Relaxed point defects in Cs4Nb4Mo3O14 (P-6)

Each is one defect in a periodic cell, named by the atoms that it adds and removes. Nearby atoms may have rearranged, and its site needn't be the most stable one. Unless it was free, the lattice is the bulk crystal's, which may come from another functional.

One interstitial H atom (Cs12HMo9Nb12O42, charge -1), loosely relaxed in r2SCAN:
76
Lattice="7.6833 0 -7.4402 -3.8416 6.6539 -7.4402 3.8416 6.6539 7.4402" pbc="T T T"
Cs 3.922 6.691 -11.174
O 2.758 7.938 -8.756
O 6.076 4.146 -8.67
O 3.259 5.041 -8.746
O 0.555 5.957 -8.723
O 5.522 6.922 -8.728
O 4.896 9.832 -8.722
Mo 1.622 4.729 -7.481
Mo -1.09 5.688 -7.468
Nb 3.836 6.638 -7.476
Nb 1.093 7.577 -7.487
Nb 6.012 8.553 -7.464
Mo 3.284 9.508 -7.495
Mo 5.467 11.387 -7.456
Mo 7.122 2.864 -7.414
Nb 4.39 3.798 -7.449
Mo 6.595 5.689 -7.439
Nb 7.671 13.302 -7.433
O 2.236 10.784 -6.257
O 6.585 1.294 -6.156
O 3.809 2.206 -6.164
O 1.035 3.171 -6.238
O 6.054 4.159 -6.178
O 3.23 5.042 -6.203
O 0.56 5.954 -6.232
O 8.245 5.966 -6.206
O -2.161 6.924 -6.174
O 5.501 6.938 -6.188
O 2.749 7.933 -6.229
O 0.013 8.853 -6.179
O 7.675 8.869 -6.16
O 4.864 9.824 -6.223
O 7.091 11.701 -6.17
Cs 3.885 6.41 -3.757
Cs 2.39 9.479 -3.763
Cs 6.016 10.241 -3.759
Cs 5.733 2.857 -3.739
Cs 2.148 3.332 -3.734
Cs 7.38 6.762 -3.734
Cs -0.194 6.872 -3.745
Cs 9.556 9.819 -3.728
Cs -1.398 10.25 -3.735
H 1.022 11.505 -3.747
O 1.647 0.295 -1.261
O 3.818 2.205 -1.322
O 6.065 4.147 -1.301
O 3.229 5.033 -1.303
O 0.542 5.948 -1.257
O 8.251 5.965 -1.263
O 5.504 6.928 -1.317
O 2.738 7.932 -1.299
O -0.01 8.859 -1.309
O 7.687 8.862 -1.322
O 4.871 9.828 -1.293
O 2.229 10.796 -1.264
O -0.609 11.728 -1.255
O 1.02 3.17 -1.238
O 10.422 7.973 -1.239
Nb 2.172 1.898 0.002
Nb 4.394 3.801 -0.032
Mo 1.622 4.73 -0.012
Mo 6.591 5.683 -0.041
Nb 3.826 6.638 -0.039
Nb 1.089 7.581 -0.023
Nb 8.77 7.581 0.002
Nb 6.008 8.546 -0.045
Mo 3.277 9.512 -0.039
Nb 0.552 10.463 -0.028
O 3.24 5.06 1.219
O 8.225 5.952 1.223
O 5.495 6.935 1.212
O 2.743 7.964 1.221
O 2.233 10.801 1.213
O 1.051 3.181 1.258
Cs 7.078 6.448 3.693
Cs 3.61 6.895 3.707

One interstitial H atom (Cs12HMo9Nb12O42, atomic moments summing to 1 μB), loosely relaxed in r2SCAN:
76
Lattice="7.6833 0 -7.4402 -3.8416 6.6539 -7.4402 3.8416 6.6539 7.4402" pbc="T T T"
Cs 3.847 6.644 -11.159
O 6.067 4.189 -8.691
O 3.237 5.067 -8.707
O 0.558 5.964 -8.678
O 5.515 6.946 -8.702
O 2.759 7.959 -8.705
O 4.884 9.833 -8.679
Nb 7.682 0.004 -7.431
H 5.495 2.531 -7.419
Mo 7.262 2.904 -7.432
Nb 4.342 3.83 -7.431
Mo 1.617 4.744 -7.434
Mo -1.086 5.696 -7.431
Mo 6.6 5.701 -7.433
Nb 3.84 6.662 -7.434
Nb 1.108 7.587 -7.433
Nb 6.023 8.558 -7.433
Mo 3.289 9.52 -7.436
Mo 5.472 11.386 -7.433
O 6.617 1.284 -6.151
O 1.023 3.183 -6.19
O 6.066 4.197 -6.17
O 3.236 5.07 -6.16
O 0.558 5.965 -6.187
O 8.255 5.964 -6.194
O -2.166 6.936 -6.165
O 5.515 6.946 -6.165
O 2.76 7.962 -6.163
O 4.884 9.833 -6.189
O 2.238 10.808 -6.188
O 7.09 11.715 -6.164
O 3.772 2.204 -6.118
O 0.022 8.867 -6.133
O 7.68 8.871 -6.134
Cs 5.837 2.989 -3.732
Cs 2.191 3.542 -3.738
Cs -0.308 6.747 -3.704
Cs 3.844 6.655 -3.708
Cs 7.368 6.74 -3.732
Cs 1.989 9.656 -3.714
Cs 6.007 10.186 -3.714
O 1.675 0.282 -1.258
O 3.861 2.21 -1.294
O 1.113 3.19 -1.261
O 3.272 5.063 -1.268
O 5.508 6.935 -1.263
O 10.454 7.941 -1.27
O 2.75 7.959 -1.262
O -0.002 8.873 -1.292
O 7.619 8.86 -1.302
O -0.591 11.717 -1.258
O 6.08 4.155 -1.245
O 8.24 5.95 -1.245
O 0.57 5.963 -1.235
O 4.865 9.838 -1.238
O 2.226 10.815 -1.237
Nb 2.212 1.898 0.008
Nb 4.412 3.81 0.004
Mo 1.666 4.746 0.006
Mo 6.596 5.686 0.005
Nb 3.839 6.651 0.007
Nb 1.097 7.589 0.006
Nb 8.739 7.551 0.009
Nb 5.995 8.555 0.007
Mo 3.274 9.522 0.007
Nb 0.554 10.466 0.009
O 1.115 3.193 1.277
O 3.273 5.062 1.279
O 8.237 5.948 1.259
O 5.508 6.933 1.275
O 2.75 7.959 1.274
O 2.226 10.811 1.255
Cs 3.838 6.664 3.729
Cs 7.366 6.761 3.736
Cs 1.968 9.651 3.745
Cs 2.204 3.535 3.752

One interstitial H atom (Cs32HMo24Nb32O112, charge +1), relaxed in r2SCAN:
201
Lattice="0 0 -14.8803 -7.6833 -13.3078 0 -15.3665 0 0" pbc="T T T"
Nb -10.448 -12.437 -14.871
Nb -20.852 -11.408 -14.879
Nb -13.196 -11.406 -14.873
Mo -15.923 -10.439 -14.878
Mo -8.182 -10.427 -14.871
Nb -11.014 -9.447 -14.87
Mo -13.745 -8.563 -14.877
Mo -8.762 -7.59 -14.875
Nb -11.525 -6.634 -14.878
Mo -2.206 -1.932 -14.878
Mo -4.934 -0.966 -14.877
Nb -15.358 -0.018 -14.876
Nb -7.688 -0.001 -14.879
H -9.835 -10.764 -14.821
O -21.373 -13.023 -13.614
O -13.697 -13.024 -13.611
O -16.454 -12.001 -13.612
O -8.73 -12.027 -13.596
O -19.208 -11.09 -13.585
O -11.551 -11.098 -13.57
O -14.328 -10.124 -13.634
O -6.628 -10.123 -13.639
O -16.975 -9.148 -13.636
O -9.265 -9.109 -13.617
O -19.796 -8.244 -13.612
O -12.122 -8.233 -13.607
O -14.807 -7.342 -13.636
O -7.117 -7.333 -13.637
O -17.535 -6.368 -13.613
O -9.847 -6.355 -13.612
O -12.611 -5.341 -13.612
O -4.929 -5.347 -13.614
O -15.365 -4.438 -13.586
O -7.683 -4.433 -13.586
O -10.483 -3.467 -13.637
O -2.799 -3.478 -13.636
O -13.131 -2.493 -13.637
O -5.453 -2.498 -13.636
O -15.953 -1.601 -13.612
O -8.274 -1.593 -13.612
O -10.961 -0.688 -13.637
O -3.284 -0.707 -13.631
Cs -19.509 -13.196 -11.145
Cs -11.848 -13.205 -11.128
Cs -17.228 -10.302 -11.146
Cs -9.554 -10.321 -11.129
Cs -20.872 -9.773 -11.132
Cs -13.201 -9.766 -11.133
Cs -3.841 -6.651 -11.145
Cs -11.525 -6.648 -11.133
Cs -15.674 -6.543 -11.144
Cs -7.993 -6.543 -11.142
Cs -5.711 -3.654 -11.144
Cs -13.389 -3.649 -11.147
Cs -17.037 -3.124 -11.143
Cs -9.354 -3.121 -11.147
Cs -15.356 -0.015 -11.129
Cs -7.697 -0.003 -11.144
O -21.376 -13.02 -8.707
O -13.693 -13.021 -8.708
O -16.455 -12.002 -8.707
O -8.77 -12.003 -8.707
O -19.209 -11.09 -8.736
O -11.526 -11.091 -8.736
O -14.327 -10.128 -8.68
O -6.645 -10.128 -8.681
O -16.974 -9.146 -8.681
O -9.291 -9.147 -8.682
O -19.798 -8.249 -8.708
O -12.114 -8.249 -8.708
O -14.801 -7.345 -8.682
O -7.118 -7.345 -8.682
O -17.534 -6.367 -8.708
O -9.851 -6.367 -8.708
O -12.613 -5.348 -8.708
O -4.929 -5.348 -8.708
O -15.367 -4.437 -8.736
O -7.684 -4.437 -8.737
O -10.486 -3.473 -8.682
O -2.802 -3.473 -8.682
O -13.133 -2.492 -8.682
O -5.449 -2.492 -8.682
O -15.956 -1.595 -8.707
O -8.272 -1.594 -8.708
O -10.96 -0.69 -8.681
O -3.275 -0.691 -8.68
Nb -18.108 -12.373 -7.438
Nb -10.424 -12.373 -7.437
Nb -20.87 -11.404 -7.437
Nb -13.187 -11.404 -7.437
Mo -15.922 -10.44 -7.438
Mo -8.239 -10.44 -7.437
Nb -18.65 -9.495 -7.438
Nb -10.967 -9.496 -7.437
Mo -13.733 -8.569 -7.438
Mo -6.05 -8.57 -7.438
Mo -16.447 -7.609 -7.438
Mo -8.764 -7.609 -7.438
Nb -11.526 -6.654 -7.438
Nb -3.842 -6.655 -7.438
Nb -14.266 -5.719 -7.438
Nb -6.583 -5.719 -7.439
Nb -17.028 -4.75 -7.438
Nb -9.345 -4.749 -7.439
Mo -12.08 -3.786 -7.438
Mo -4.397 -3.786 -7.438
Nb -14.807 -2.842 -7.438
Nb -7.125 -2.842 -7.439
Mo -9.891 -1.916 -7.438
Mo -2.207 -1.916 -7.437
Mo -12.605 -0.955 -7.438
Mo -4.922 -0.955 -7.438
Nb -7.685 -0.001 -7.438
Nb -0.001 -0.001 -7.437
O -21.376 -13.021 -6.168
O -13.693 -13.021 -6.168
O -16.455 -12.002 -6.168
O -8.771 -12.002 -6.167
O -14.328 -10.127 -6.194
O -6.644 -10.127 -6.194
O -16.974 -9.146 -6.194
O -9.291 -9.146 -6.194
O -19.798 -8.248 -6.168
O -12.114 -8.248 -6.168
O -14.801 -7.345 -6.194
O -7.118 -7.344 -6.194
O -17.535 -6.367 -6.169
O -9.851 -6.367 -6.169
O -12.612 -5.348 -6.169
O -4.929 -5.348 -6.169
O -10.485 -3.473 -6.195
O -2.803 -3.474 -6.194
O -13.132 -2.492 -6.195
O -5.45 -2.492 -6.195
O -15.955 -1.595 -6.168
O -8.272 -1.595 -6.169
O -10.96 -0.691 -6.195
O -3.276 -0.691 -6.194
O -19.209 -11.09 -6.139
O -11.526 -11.091 -6.138
O -15.367 -4.437 -6.14
O -7.684 -4.437 -6.141
Cs -19.514 -13.2 -3.734
Cs -11.845 -13.2 -3.745
Cs -17.231 -10.306 -3.731
Cs -9.553 -10.308 -3.74
Cs -20.872 -9.771 -3.742
Cs -13.201 -9.766 -3.74
Cs -3.841 -6.651 -3.734
Cs -11.525 -6.649 -3.741
Cs -15.675 -6.543 -3.732
Cs -7.992 -6.536 -3.737
Cs -5.707 -3.65 -3.734
Cs -13.39 -3.648 -3.731
Cs -17.034 -3.123 -3.734
Cs -9.355 -3.115 -3.732
Cs -15.362 -0.01 -3.743
Cs -7.692 -0.002 -3.732
O -21.377 -13.022 -1.263
O -13.694 -13.02 -1.262
O -16.453 -12.001 -1.265
O -8.742 -12.013 -1.262
O -19.208 -11.09 -1.294
O -11.539 -11.096 -1.284
O -19.796 -8.244 -1.267
O -12.119 -8.238 -1.264
O -17.535 -6.368 -1.266
O -9.848 -6.36 -1.264
O -12.611 -5.343 -1.266
O -4.928 -5.347 -1.267
O -15.365 -4.438 -1.293
O -7.683 -4.433 -1.295
O -15.954 -1.598 -1.263
O -8.273 -1.592 -1.266
O -14.324 -10.126 -1.238
O -6.632 -10.124 -1.235
O -16.974 -9.148 -1.242
O -9.271 -9.127 -1.238
O -14.805 -7.343 -1.242
O -7.121 -7.336 -1.241
O -10.484 -3.468 -1.243
O -2.799 -3.477 -1.243
O -13.131 -2.492 -1.242
O -5.453 -2.495 -1.243
O -10.961 -0.687 -1.243
O -3.283 -0.702 -1.241
Nb -18.105 -12.373 0.001
Nb -18.646 -9.493 0.001
Mo -6.038 -8.555 0.001
Mo -16.45 -7.609 0.001
Nb -3.84 -6.651 0
Nb -14.267 -5.719 0.001
Nb -6.581 -5.711 0
Nb -17.026 -4.754 0.001
Nb -9.343 -4.738 0
Mo -12.079 -3.78 0.001
Mo -4.397 -3.788 0
Nb -14.803 -2.848 0.001
Nb -7.127 -2.841 0
Mo -9.892 -1.912 0
Mo -12.601 -0.957 0.001
